Relaxed point defects in ScHf5N4 (C2/m)

Each is one defect in a periodic cell, named by the atoms that it adds and removes. Nearby atoms may have rearranged, and its site needn't be the most stable one. Unless it was free, the lattice is the bulk crystal's, which may come from another functional.

Ta in place of one Sc atom (Hf30N24Sc5Ta), relaxed in r2SCAN:
60
Lattice="5.2096 -4.8438 6.2962 5.2096 4.8438 6.2962 -3.1993 0 12.6114" pbc="T T T"
Ta 0 0 0
Hf -0.797 0 3.159
Hf 3.394 0 4.268
N 3.064 -1.615 5.782
N 3.064 1.615 5.782
Sc 5.21 -1.605 6.296
Sc -1.6 0 6.306
Sc 5.21 1.605 6.296
N 0.543 0 6.821
Hf 2.746 -3.232 7.279
Hf 2.744 0 7.281
Hf 2.746 3.232 7.279
N 4.873 -3.249 7.86
N 4.863 0 7.895
N 4.873 3.249 7.86
Hf 0.208 -1.613 8.333
Hf 0.208 1.613 8.333
Hf 4.416 -1.626 9.44
Hf 4.416 1.626 9.44
Hf 8.611 -1.615 10.564
Hf 1.807 0 10.577
Hf 8.611 1.615 10.564
N 3.955 -3.23 11.004
N 3.964 0 10.99
N 3.955 3.23 11.004
Hf 6.075 -3.231 11.609
Hf 6.088 0 11.61
Hf 6.075 3.231 11.609
N 1.467 -1.617 12.087
N 8.29 0 12.079
N 1.467 1.617 12.087
Sc 3.61 -1.616 12.602
Sc 3.61 1.616 12.602
N 5.753 -1.617 13.117
N -1.07 0 13.125
N 5.753 1.617 13.117
Hf 1.144 -3.231 13.595
Hf 1.131 0 13.594
Hf 1.144 3.231 13.595
N 3.265 -3.23 14.2
N 3.256 0 14.214
N 3.265 3.23 14.2
Hf -1.392 -1.615 14.64
Hf 5.413 0 14.627
Hf -1.392 1.615 14.64
Hf 2.803 -1.626 15.764
Hf 2.803 1.626 15.764
Hf 7.012 -1.613 16.87
Hf 7.012 1.613 16.87
N 2.347 -3.249 17.343
N 2.357 0 17.308
N 2.347 3.249 17.343
Hf 4.474 -3.232 17.925
Hf 4.476 0 17.923
Hf 4.474 3.232 17.925
N 6.676 0 18.383
N 4.155 -1.615 19.421
N 4.155 1.615 19.421
Hf 3.825 0 20.936
Hf 8.016 0 22.045

Ta in place of one Hf atom (Hf29N24Sc6Ta), relaxed in r2SCAN:
60
Lattice="5.2096 -4.8438 6.2962 5.2096 4.8438 6.2962 -3.1993 0 12.6114" pbc="T T T"
Sc -0.003 0 0.008
Ta 3.406 0 4.275
N 3.079 -1.608 5.782
N 3.079 1.608 5.782
N 0.547 0 6.818
Hf 2.747 -3.224 7.272
Hf 2.755 0 7.259
Hf 2.747 3.224 7.272
N 4.863 -3.228 7.896
N 4.866 0 7.895
N 4.863 3.228 7.896
Hf 0.209 -1.615 8.325
Hf 0.209 1.615 8.325
Hf 4.412 -1.618 9.45
Hf 4.412 1.618 9.45
Hf 8.622 -1.636 10.564
Hf 1.792 0 10.578
Hf 8.622 1.636 10.564
N 3.956 -3.227 10.999
N 3.955 0 10.996
N 3.956 3.227 10.999
Hf 6.087 -3.249 11.596
Hf 6.078 0 11.61
Hf 6.087 3.249 11.596
N 1.462 -1.61 12.086
N 8.275 0 12.065
N 1.462 1.61 12.086
Sc 3.61 -1.617 12.599
Sc 3.61 1.617 12.599
N 5.756 -1.614 13.11
N -1.055 0 13.137
N 5.756 1.614 13.11
Hf 1.148 -3.227 13.586
Hf 1.142 0 13.617
Hf 1.148 3.227 13.586
N 3.268 -3.228 14.203
N 3.267 0 14.204
N 3.268 3.228 14.203
Hf 5.414 0 14.624
Hf -1.373 -1.591 14.674
Hf -1.373 1.591 14.674
Hf 9.597 0 15.736
Hf 2.771 -1.609 15.755
Hf 2.771 1.609 15.755
Hf 7.004 -1.615 16.871
Hf 7.004 1.615 16.871
N 2.363 -3.23 17.316
N 2.343 0 17.32
N 2.363 3.23 17.316
Hf 4.47 -3.229 17.928
Hf 4.462 0 17.912
Hf 4.47 3.229 17.928
N 6.668 0 18.38
Sc 2.015 -1.613 18.908
Sc 8.818 0 18.887
Sc 2.015 1.613 18.908
N 4.158 -1.615 19.434
N 4.158 1.615 19.434
Hf 3.829 0 20.935
Hf 8.009 0 22.047

Ta in place of one N atom (Hf30N23Sc6Ta), relaxed in r2SCAN:
60
Lattice="5.2096 -4.8438 6.2962 5.2096 4.8438 6.2962 -3.1993 0 12.6114" pbc="T T T"
Ta 1.521 0.002 2.266
N 3.127 -1.621 5.589
N 3.127 1.625 5.589
Sc -1.583 0.002 6.283
N 0.573 0.002 6.67
Hf 2.734 0.002 7.047
N 4.721 0.003 7.795
N 4.766 -3.199 7.872
N 4.765 3.203 7.872
Hf 0.355 -1.616 8.24
Hf 0.355 1.62 8.24
Hf 6.834 0.002 8.335
Hf 6.782 -2.507 8.603
Hf 6.782 2.512 8.603
Hf 4.036 -1.585 9.379
Hf 4.036 1.59 9.379
Hf -2.059 0.002 9.52
Hf 1.636 0.002 10.67
N 3.869 -3.223 10.967
N 3.873 0.002 10.956
N 3.869 3.228 10.967
Hf 6.061 -3.253 11.435
Hf 6.091 0.002 11.389
Hf 6.061 3.258 11.435
N 8.337 0.002 11.88
N 1.454 -1.629 12.246
N 1.454 1.634 12.245
Sc 3.621 -1.61 12.58
Sc 3.621 1.614 12.58
N 5.797 -1.616 12.933
N 5.797 1.621 12.933
Hf 7.951 -1.612 13.352
Hf 7.952 1.616 13.352
Hf 1.206 -3.246 13.721
Hf 1.206 3.251 13.721
Hf 1.148 0.002 13.781
N 3.386 -3.236 14.192
N 3.365 0.002 14.178
N 3.386 3.241 14.192
Hf 5.547 0.002 14.517
Hf 9.269 0.002 15.692
Hf 3.122 -1.618 15.771
Hf 3.122 1.622 15.771
Hf 0.391 0.002 16.729
Hf 0.467 -3.24 16.769
Hf 0.467 3.245 16.769
Hf 6.884 -1.615 16.908
Hf 6.884 1.62 16.908
N 2.542 -3.222 17.327
N 2.512 0.002 17.279
N 2.542 3.226 17.327
Hf 4.552 0.002 17.975
Hf 4.525 -3.181 18.112
Hf 4.525 3.185 18.112
N 6.69 0.002 18.512
Sc 2.023 -1.585 18.825
Sc 2.023 1.589 18.825
N 4.171 -1.517 19.426
N 4.171 1.521 19.426
Sc 7.22 0.002 25.139
